Relaxed surfaces of KSrNb2O6 (P4/mmm)

Miller indices refer to the conventional cell with roughly a = 4.0 Å, c = 8.0 Å. A slab's termination, or an adsorbate's site, needn't be the most stable one. Unless it was free, the lattice is the bulk crystal's, which may come from another functional.

A (212) slab (7 K, 14 Nb, 42 O and 7 Sr atoms), relaxed in r2SCAN with the first 26 atoms held:
70
Lattice="8.9677 0 0 -1.8003 8.8024 0 0 0 27.0715" pbc="T T F"
O 3.502 0.716 11.846
Nb 8.043 0.728 11.872
K 5.367 2.932 11.879
Nb 2.691 5.136 11.887
O 7.232 5.147 11.913
Sr -0.017 7.333 11.879
O 0.883 1.098 12.699
O 2.602 3.283 12.666
O 4.467 5.499 12.699
O 6.332 7.714 12.733
Nb 2.691 1.467 13.526
Sr -0.017 3.665 13.519
O 1.702 5.85 13.486
Nb 6.243 5.862 13.512
K 3.567 8.066 13.519
O 7.232 1.479 13.552
O 4.467 1.831 14.339
O -0.917 6.232 14.339
O 0.802 8.418 14.305
O 6.332 4.046 14.372
O 1.702 2.182 15.125
Nb 6.243 2.194 15.151
K 3.567 4.398 15.159
Nb 0.891 6.602 15.166
O 5.432 6.613 15.192
Sr 7.151 8.799 15.159
O -1.591 8.481 7.194
O 3.728 4.34 7.365
K 7.142 1.152 8.065
Sr 1.984 5.732 8.559
O 3.478 7.831 8.668
Nb -0.835 8.025 8.725
O 0.401 3.65 8.822
Nb 4.608 3.642 8.761
O 4.492 1.819 9.215
O 6.387 4.119 9.161
O 0.861 8.664 9.215
O -0.665 6.221 9.27
Nb -0.766 4.286 10.131
O 3.53 4.385 10.136
Nb 2.783 8.729 10.121
O 0.02 0.001 10.163
K 5.396 6.594 10.295
Sr 1.819 2.177 10.4
O 6.26 0.336 11.003
O 8.105 2.566 11.042
O 2.506 6.951 10.98
O 0.87 4.769 11.13
O 8.064 2.561 15.908
O 0.829 4.764 15.996
O 2.674 6.994 16.035
O 6.429 0.378 16.058
Sr 7.115 5.152 16.638
K 3.538 0.735 16.743
O 5.403 2.944 16.902
Nb 0.732 3.043 16.907
O -0.053 7.329 16.875
Nb 4.351 7.403 16.916
O 0.631 1.108 17.767
O 4.442 5.511 17.823
O 6.272 7.467 17.822
O 2.546 3.211 17.877
O -0.435 3.68 18.216
Nb 4.325 3.688 18.277
Nb -0.999 8.107 18.312
O 3.656 8.301 18.37
Sr 6.949 1.598 18.479
K 1.793 6.181 18.979
O 5.205 2.991 19.673
O -0.244 7.652 19.843

A (312) slab (9 K, 18 Nb, 54 O and 9 Sr atoms), relaxed in r2SCAN:
90
Lattice="9.8268 0 0 3.255 10.8747 0 0 0 26.4718" pbc="T T F"
O 8.622 10.325 7.366
Nb 7.017 0.285 7.753
O 7.635 4.519 7.943
O 11.784 10.194 8.026
K 4.669 10.284 8.064
O 2.273 2.458 8.385
Sr 3.215 4.932 8.527
O 3.776 7.385 8.562
O 9.187 7.94 8.555
O 7.123 1.893 8.696
Nb 8.182 9.33 9.041
Nb 6.51 3.881 9.131
K 9.704 3.114 9.207
O 4.71 3.081 9.307
O 6.446 8.46 9.449
O 10.946 5.669 9.548
O 4.031 0.343 9.65
Sr 11.419 8.247 9.563
O 5.606 5.59 9.667
Nb 3.101 1.98 9.921
Nb 4.851 7.416 10.073
O 1.443 1.012 10.604
K 8.22 6.385 10.583
O 3.964 9.15 10.712
O 8.955 9.316 10.834
O 2.572 3.736 10.879
O 7.273 3.661 10.855
Sr 6.384 0.952 11.01
O 3.33 6.409 11.028
Nb 11.4 5.427 11.317
Nb 3.325 10.858 11.509
O 11.422 9.922 11.842
O 10.638 7.191 11.934
O 8.911 1.646 11.956
O 4.182 1.836 12.026
O 9.828 4.42 11.979
Sr 4.868 4.466 12.014
K 6.535 9.896 12.002
O 5.636 7.167 12.098
Nb 8.254 3.455 12.667
Nb 9.794 8.878 12.684
K 1.643 2.477 13.236
O 6.556 2.477 13.236
O 7.332 5.158 13.211
Sr 3.27 7.915 13.236
O 8.184 7.915 13.236
O 4.066 10.571 13.17
O 2.475 5.258 13.302
O 9.036 10.671 13.261
Nb 4.858 1.5 13.805
Nb 6.574 6.952 13.787
O 8.93 3.118 14.446
O 10.732 8.663 14.374
O 3.285 0.535 14.493
Sr 8.245 0.489 14.457
O 4.201 3.308 14.516
K 9.832 5.934 14.47
O 5.73 8.639 14.537
O 4.946 5.907 14.63
Nb 3.215 4.972 14.963
Nb 4.968 10.403 15.154
O 3.211 9.421 15.444
Sr 6.729 4.003 15.462
O 0.714 1.219 15.593
O 5.84 1.294 15.617
O 7.413 6.514 15.637
O 2.576 6.68 15.76
O 1.843 3.943 15.867
K 8.148 9.444 15.888
Nb 11.517 8.414 16.399
Nb 10.011 2.975 16.551
O 9.082 4.612 16.822
O 10.762 10.24 16.805
Sr 4.948 7.582 16.909
O 5.422 10.16 16.924
O 9.921 7.37 17.023
O 8.402 1.874 17.165
Nb 6.602 1.074 17.341
K 3.409 1.841 17.265
Nb 8.186 6.499 17.43
O 5.99 3.062 17.776
Sr 0.071 0.023 17.945
O 7.181 7.89 17.917
O 2.765 8.445 17.91
O 1.013 2.497 18.087
K 1.872 5.546 18.408
O 4.584 5.636 18.446
O 5.477 0.436 18.529
Nb 6.096 4.67 18.719
O 7.746 5.504 19.106

A (311) slab (9 K, 18 Nb, 54 O and 9 Sr atoms), relaxed in r2SCAN with the first 35 atoms held:
90
Lattice="8.9677 0 0 -3.5668 11.5012 0 0 0 26.5381" pbc="T T F"
Sr 5.384 4.49 11.228
O -0.883 10.241 11.228
Nb 0.924 9.392 11.545
O 2.765 3.615 11.555
O 5.466 9.365 11.555
K 0 2.807 11.856
O 2.7 8.558 11.856
O 6.203 2 12.157
Nb 4.476 7.724 12.167
O -0.065 7.751 12.157
Sr 3.584 1.125 12.483
O 6.284 6.875 12.483
O 0.965 0.249 12.81
Nb -0.876 6.026 12.8
O 3.665 5.999 12.81
O 0.9 5.192 13.111
K 3.601 10.943 13.111
Nb 2.676 4.358 13.422
O 7.103 4.385 13.412
O 0.835 10.136 13.412
O 4.484 3.509 13.738
Sr -1.783 9.26 13.738
O 1.865 2.634 14.065
Nb 6.292 2.66 14.055
O 4.565 8.384 14.065
O 8.068 1.826 14.366
K 1.8 7.577 14.366
Nb 0.876 0.992 14.677
O 5.302 1.019 14.667
O -0.965 6.77 14.667
O 2.684 0.144 14.993
Sr 5.384 5.894 14.993
O 2.765 5.018 15.32
Nb 0.924 10.796 15.31
O 5.466 10.769 15.32
O 2.768 7.085 7.849
O 5.483 7.731 7.811
K 0.021 1.284 7.913
O -0.354 6.108 7.884
O 2.631 1.935 7.964
Nb 0.972 7.429 8.053
O 6.116 0.456 8.481
Nb 4.603 6.331 8.498
Sr 0.007 11.329 8.78
O 6.227 5.337 8.874
K 3.776 9.623 8.922
O 3.592 4.585 8.977
O -2.462 10.432 9.113
O 0.857 3.781 9.238
Nb -0.892 4.621 9.155
O 0.647 8.658 9.445
Nb 2.707 2.956 9.465
O 7.217 2.933 9.552
Sr -1.947 8.088 9.896
Nb 6.252 1.232 10.121
O 4.464 2.093 10.05
O 4.511 6.976 10.276
O 1.842 1.274 10.425
O 8.058 0.418 10.552
K 1.891 6.035 10.767
Nb -2.71 11.162 10.836
O -0.904 5.358 10.868
O 1.716 11.063 10.879
K -0.037 4.255 15.554
O 2.721 10.001 15.66
O -0.012 9.083 15.842
O 6.193 3.473 15.935
Nb 4.475 9.175 15.969
O 6.253 8.14 16.14
Sr 3.686 2.372 16.299
O 0.991 1.679 16.611
Nb -0.84 7.457 16.633
O 3.566 7.469 16.667
O 0.951 6.587 17.008
Nb 2.7 5.713 17.085
O 0.693 11.465 17.082
K 6.988 0.73 17.178
O -1.797 5.833 17.392
Sr -1.772 10.725 17.519
O 4.574 5.215 17.568
Nb 6.241 4.002 17.772
O 4.756 9.702 17.798
O 2.083 3.968 17.904
K 1.678 9.149 18.14
O -0.956 3.123 18.208
Nb 0.853 2.547 18.304
O -1.107 8.411 18.264
O 5.202 2.705 18.433
Sr 5.562 7.459 18.428
O 1.316 1.125 19.285

A (110) slab (4 K, 8 Nb, 24 O and 4 Sr atoms), relaxed in r2SCAN:
40
Lattice="5.6824 0 0 0 8.0172 0 0 0 26.9247" pbc="T T F"
O 4.134 2.188 8.078
O 1.548 5.829 8.078
K 2.841 0 8.886
O 0 0 9.11
Sr 2.841 4.009 9.224
Nb 5.458 1.979 9.307
O 0 4.009 9.312
Nb 0.224 6.038 9.307
O 1.577 2.065 10.38
O 4.106 5.952 10.38
O 4.422 2.024 10.845
O 1.261 5.994 10.845
O 2.841 4.009 11.992
K 0 0 12.089
O 2.841 0 12.065
Nb 2.746 1.975 12.055
Sr 0 4.009 12.076
Nb 2.936 6.043 12.055
O 1.228 2.087 13.317
O 4.455 5.93 13.317
O 4.069 2.087 13.608
O 1.614 5.93 13.608
K 2.841 0 14.835
Sr 2.841 4.009 14.848
O 0 0 14.86
Nb 5.587 1.975 14.87
O 0 4.009 14.933
Nb 0.095 6.043 14.87
O 1.58 2.024 16.08
O 4.102 5.994 16.08
O 4.418 2.065 16.545
O 1.265 5.952 16.545
Nb 2.617 1.979 17.618
O 2.841 4.009 17.612
Nb 3.065 6.038 17.618
Sr 0 4.009 17.7
O 2.841 0 17.815
K 0 0 18.038
O 1.293 2.188 18.847
O 4.389 5.829 18.847

A (212) slab (7 K, 14 Nb, 42 O and 7 Sr atoms), relaxed in r2SCAN with the first 30 atoms held:
70
Lattice="8.9677 0 0 -1.8003 8.8024 0 0 0 27.8506" pbc="T T F"
O 1.702 5.85 11.846
Nb 2.691 1.467 11.887
O 7.232 1.479 11.913
Sr -0.017 3.665 11.879
Nb 6.243 5.862 11.872
K 3.567 8.066 11.879
O 4.467 1.831 12.699
O 6.332 4.046 12.733
O -0.917 6.232 12.699
O 0.802 8.418 12.666
O 1.702 2.182 13.486
Nb 6.243 2.194 13.512
K 3.567 4.398 13.519
Nb 0.891 6.602 13.526
Sr 7.151 8.799 13.519
O 5.432 6.613 13.552
O 8.051 2.564 14.339
O 0.802 4.749 14.305
O 2.667 6.965 14.339
O 6.332 0.378 14.372
O -0.098 7.316 15.125
K 3.567 0.73 15.159
Nb 0.891 2.933 15.166
O 5.432 2.945 15.192
Sr 7.151 5.131 15.159
Nb 4.443 7.328 15.151
O 0.802 1.081 15.945
O 2.667 3.297 15.979
O 4.532 5.512 16.012
O 6.25 7.698 15.979
O 3.748 0.641 7.364
K 5.563 6.366 8.513
Sr 1.753 2.255 8.652
O 3.607 4.151 8.703
O -1.482 8.624 8.837
Nb 2.755 8.76 8.79
O 2.584 6.931 9.143
O 6.366 0.346 9.151
O 8.353 2.397 9.49
O 0.998 4.733 9.506
K 5.707 3.055 10.045
Nb 8.2 0.674 10.075
Nb 2.725 5.004 10.059
O 3.535 0.737 10.15
Sr -0.07 6.994 10.241
O 7.168 5.273 10.354
O 0.945 1.062 11.131
O 2.624 3.234 11.058
O 4.463 5.577 11.075
O 6.321 7.749 11.227
K 1.705 5.842 16.567
Sr 7.17 1.511 16.822
Nb 4.447 3.637 16.809
O -0.097 3.685 16.783
Nb -1.017 8.141 16.913
O 3.72 8.119 16.938
O 6.256 4.19 17.595
O 4.587 1.817 17.74
O -1.046 6.283 17.707
O 0.752 8.576 17.835
Sr 5.446 6.606 18.222
Nb 2.54 8.755 18.31
O 6.818 8.76 18.276
Nb -0.873 4.328 18.373
O 3.577 4.749 18.534
O 7.844 2.813 19.293
O 0.729 4.945 19.499
K 1.142 1.705 19.614
Nb 2.447 5.678 19.635
O 3.11 7.508 19.743

A (310) slab (8 K, 16 Nb, 48 O and 8 Sr atoms), relaxed in r2SCAN:
80
Lattice="8.0172 0 0 0 12.7062 0 0 0 25.7249" pbc="T T F"
O 5.874 4.225 7.759
O 5.891 10.429 7.951
O 0.053 2.528 8.329
K 7.875 8.748 8.334
O 3.903 2.592 8.456
Nb 6.08 2.592 8.475
Nb 2.01 2.321 8.636
Sr 4.133 8.848 8.695
O 5.873 0.58 8.91
O 2.365 6.873 9.126
O 2.069 0.54 9.159
O 5.761 7.124 9.165
K 7.972 5.173 9.446
Nb 5.997 11.426 9.469
Sr 4.212 5.135 9.569
O 0.005 11.398 9.611
O 3.927 11.281 9.666
Nb 1.942 11.388 9.865
O 1.989 9.442 9.982
O 6.012 3.075 10.309
O 1.983 3.279 10.276
O 5.969 9.562 10.507
Nb 1.998 7.542 10.859
O 0.019 7.557 10.858
Sr 4.089 1.209 10.99
K 7.973 1.227 11
Nb 6.06 7.64 10.984
O 4.005 7.743 11.13
O 5.937 5.667 11.486
O 5.86 12.154 11.537
O 2.072 11.983 11.642
O 2.083 5.767 11.699
O 4.014 3.791 12.163
Nb 6.047 3.815 12.198
K 7.96 10.153 12.243
O 0.012 3.828 12.259
Nb 1.995 3.828 12.26
Sr 4.091 10.116 12.286
O 2.084 1.887 12.802
O 2.003 8.432 12.752
O 5.933 1.925 12.923
O 6.014 8.086 12.972
Sr 3.926 6.402 13.439
K 0.057 6.365 13.482
Nb 1.97 12.703 13.527
Nb 6.022 12.69 13.465
O 8.005 12.69 13.466
O 4.003 0.021 13.561
O 5.934 10.751 14.026
O 5.946 4.535 14.083
O 2.158 4.364 14.188
O 2.08 10.851 14.239
O 4.012 8.775 14.595
K 0.045 2.585 14.725
Sr 3.929 2.602 14.735
Nb 1.957 8.878 14.741
Nb 6.019 8.976 14.866
O 7.998 8.961 14.866
O 2.049 6.956 15.217
O 6.034 0.532 15.449
O 2.006 0.737 15.416
O 6.028 7.077 15.743
Nb 6.075 5.13 15.86
O 8.013 5.12 16.114
O 4.09 5.237 16.059
Sr 3.805 11.383 16.156
Nb 2.02 5.092 16.256
K 0.045 11.345 16.279
O 5.948 3.272 16.566
O 2.257 9.394 16.56
O 5.652 9.645 16.599
O 2.144 3.232 16.815
Sr 3.884 7.67 17.03
Nb 6.007 1.491 17.088
Nb 1.937 1.22 17.25
O 4.114 1.219 17.269
O 7.964 1.283 17.396
K 0.143 7.77 17.391
O 2.126 6.089 17.774
O 2.143 12.293 17.966

A (101) slab (6 K, 12 Nb, 36 O and 6 Sr atoms), relaxed in r2SCAN:
60
Lattice="8.0361 0 0 0 8.9677 0 0 0 26.3365" pbc="T T F"
K 0.02 0.34 7.685
O 2.05 4.824 7.652
O 7.973 6.227 8.727
Nb 2.022 6.175 8.806
O 4.091 6.191 8.772
O 1.896 2.063 8.888
O 6.101 2.246 8.911
Nb 6.016 6.442 8.97
Sr 3.893 3.511 9.348
O 1.976 8.173 9.289
O 6.056 8.277 9.334
Sr 0.074 3.609 9.654
Nb 2.021 0.873 10.314
O 4.016 1.047 10.441
Nb 6.02 1.055 10.359
O 6.034 5.158 10.419
O 8.025 0.96 10.492
O 2.02 5.234 10.46
K 0.024 7.205 11.413
K 3.997 7.184 11.419
O 1.998 2.636 11.516
O 6.046 2.601 11.604
O 2.034 8.937 12.186
O 5.992 8.953 12.198
O 0 4.397 12.274
O 4.024 4.377 12.316
Nb 2.017 4.415 12.391
Nb 6.023 4.46 12.357
O 6.03 6.276 13.145
Sr 0.003 1.782 13.177
Sr 4.021 1.785 13.159
O 2.012 6.259 13.191
Nb 6.035 8.119 13.946
Nb 2.005 8.075 13.979
O 0.006 8.158 14.021
O 1.974 3.582 14.138
O 4.018 8.138 14.062
O 6.052 3.598 14.15
O 2.028 0.966 14.732
O 6.017 0.931 14.821
K 4.042 5.33 14.923
K 8.015 5.351 14.917
O 4.007 2.607 15.844
O 8.034 2.52 15.896
O 6.038 7.301 15.877
O 2.016 7.377 15.918
Nb 2.002 2.512 15.978
Nb 6.04 2.694 16.023
Sr 4.092 8.925 16.682
Sr 7.911 0.056 16.989
O 2.038 4.258 17.002
O 5.994 4.362 17.048
O 2.083 1.321 17.426
O 5.914 1.503 17.449
Nb 1.998 6.093 17.367
Nb 6.04 6.36 17.531
O 0.073 6.343 17.565
O 3.955 6.308 17.609
K 4.038 3.227 18.651
O 6.068 7.711 18.685

A (111) slab (8 K, 16 Nb, 48 O and 8 Sr atoms), relaxed in r2SCAN with the first 30 atoms held:
80
Lattice="8.9677 0 0 -3.6006 10.7793 0 0 0 26.2934" pbc="T T F"
O 2.602 2.367 11.764
O 1.702 5.062 11.764
Nb 6.243 5.081 11.785
O 0.802 7.757 11.764
O -0.098 10.451 11.764
Nb 4.443 10.47 11.785
O 0.883 0.295 12.461
Sr -0.017 2.99 12.461
O -0.917 5.685 12.461
Sr -1.817 8.38 12.461
Nb 2.691 0.899 13.136
Nb 0.891 6.289 13.136
O 7.232 0.918 13.157
O 6.332 3.613 13.157
O 5.432 6.308 13.157
O 4.532 9.002 13.157
O 4.467 1.492 13.8
K 3.567 4.187 13.8
O 2.667 6.882 13.8
K 1.767 9.577 13.8
O 1.702 2.066 14.442
O 0.802 4.761 14.442
O -0.098 7.456 14.442
O -0.999 10.151 14.442
Nb 6.243 2.085 14.463
Nb 4.443 7.475 14.463
O 8.051 2.689 15.139
Sr 7.151 5.384 15.139
O 6.25 8.079 15.139
Sr 5.35 10.774 15.139
K 3.521 9.513 7.542
O 6.839 1.773 7.851
O 5.34 7.52 7.912
O -1.048 4.366 8.195
K 5.166 5.096 8.175
O -2.726 10.122 8.222
Nb 4.998 1.568 8.254
O 3.704 2.718 8.974
O 4.523 0.001 9.06
Nb -2.663 8.522 9.05
Nb 7.974 2.848 9.152
O 2.505 5.283 9.15
O 1.822 8.106 9.184
Sr 0.138 6.079 9.649
O -0.816 8.509 9.665
O 0.86 3.08 9.763
Sr 1.91 0.772 9.885
O 8.183 1.045 10.413
Nb 2.704 3.997 10.378
O 6.432 6.408 10.437
Nb 1.029 9.162 10.399
O 5.412 9.094 10.643
O 7.206 3.649 10.678
K 3.626 7.137 10.996
O 4.45 4.475 11.13
O 2.661 9.865 11.195
K 5.358 1.765 11.353
O 4.619 5.867 15.716
O 6.577 0.514 15.795
Nb 0.957 3.183 15.854
O 5.528 3.213 15.947
O 3.636 8.602 15.857
Nb -1.02 8.782 15.862
O 2.74 3.85 16.61
K 1.731 6.526 16.602
O 0.79 9.027 16.682
O -2.054 9.785 17.011
O 0.592 1.825 17.057
O -0.236 4.441 17.249
Nb 4.483 4.616 17.161
Nb 2.313 10.094 17.172
O -1.349 7.131 17.374
Sr 7.179 2.196 17.66
Sr 5.165 8.061 17.706
O 5.19 0.708 18.078
Nb -1.481 5.429 18.172
K 2.68 0.999 18.268
O 3.992 5.934 18.3
O 3.586 9.671 18.396
O 6.062 4.205 18.542
